Relaxed structures: Si0.0625Ge0.9375/Si0.15625Ge0.84375 on Si(001)

Each layer is strained to the substrate's lattice, and an alloy is one quasirandom cell.

A superlattice of the two layers (Ge85Si11), relaxed in r2SCAN:
96
Lattice="7.682 0 0 0 7.682 0 0 0 34.5831" pbc="T T T"
Ge 3.819 0.032 0.727
Ge 3.846 3.808 0.689
Ge 7.679 3.834 0.729
Ge 0.025 0.007 0.757
Si 1.93 0.011 2.163
Ge 5.755 0.004 2.172
Ge 1.931 3.831 2.158
Ge 5.752 3.837 2.166
Ge 1.923 1.894 3.596
Ge 5.761 1.921 3.62
Ge 1.927 5.788 3.58
Ge 5.757 5.761 3.614
Ge 0.006 1.918 5.057
Ge 3.837 1.918 5.06
Ge 0.008 5.764 5.055
Ge 3.835 5.765 5.057
Ge 0.002 0.004 6.515
Ge 3.84 0 6.511
Ge 0.006 3.837 6.511
Ge 3.836 3.841 6.507
Ge 1.924 0.005 7.965
Ge 5.758 0.005 7.963
Ge 1.924 3.836 7.966
Ge 5.759 3.836 7.964
Ge 1.948 1.92 9.43
Ge 5.734 1.916 9.435
Ge 1.921 5.762 9.405
Ge 5.761 5.766 9.41
Ge 0.004 1.916 10.858
Si 3.837 1.916 10.859
Ge 0.004 5.766 10.858
Ge 3.838 5.765 10.859
Ge 0.028 0 12.321
Ge 3.814 0.026 12.297
Ge 0 3.842 12.299
Ge 3.84 3.814 12.279
Si 1.926 0.002 13.737
Ge 5.757 0.003 13.735
Ge 1.923 3.839 13.745
Ge 5.759 3.838 13.742
Ge 1.918 1.888 15.166
Ge 5.764 1.916 15.191
Ge 1.921 5.794 15.171
Ge 5.76 5.766 15.187
Ge 0.005 1.89 16.636
Ge 3.835 1.915 16.624
Ge 3.841 5.767 16.633
Ge 7.681 5.793 16.645
Ge 3.844 0.004 18.083
Si 7.676 0.01 18.07
Ge 0 3.833 18.064
Ge 3.84 3.837 18.072
Ge 1.885 0.006 19.489
Ge 5.794 0.033 19.512
Ge 1.916 3.836 19.515
Ge 5.765 3.808 19.529
Ge 1.904 5.768 20.942
Ge 5.777 5.766 20.939
Ge 1.931 1.915 20.966
Si 5.751 1.916 20.962
Si 3.866 1.917 22.34
Ge 7.654 1.921 22.397
Ge 3.841 5.765 22.363
Ge 7.681 5.762 22.421
Ge 3.846 0.032 23.777
Si 7.678 0.006 23.804
Ge 3.845 3.809 23.777
Si 7.678 3.836 23.803
Ge 1.898 0.008 25.21
Ge 5.784 0.004 25.215
Ge 1.894 3.833 25.215
Ge 5.789 3.837 25.22
Ge 1.908 1.918 26.674
Ge 5.774 1.918 26.673
Ge 1.912 5.764 26.669
Ge 5.77 5.765 26.667
Ge 3.842 1.921 28.103
Ge 7.68 1.894 28.141
Ge 3.846 5.761 28.108
Ge 7.676 5.788 28.147
Ge 3.845 0.004 29.555
Si 7.676 0.008 29.566
Ge 3.848 3.837 29.56
Ge 7.675 3.834 29.571
Ge 1.895 0.006 30.974
Ge 5.784 0.032 30.999
Ge 1.924 3.836 31.002
Ge 5.757 3.808 31.036
Ge 1.916 5.769 32.427
Ge 5.765 5.774 32.435
Ge 1.943 1.913 32.451
Si 5.739 1.906 32.459
Si 3.862 1.906 33.849
Ge 7.659 1.913 33.861
Ge 0.004 5.769 33.886
Ge 3.838 5.774 33.872
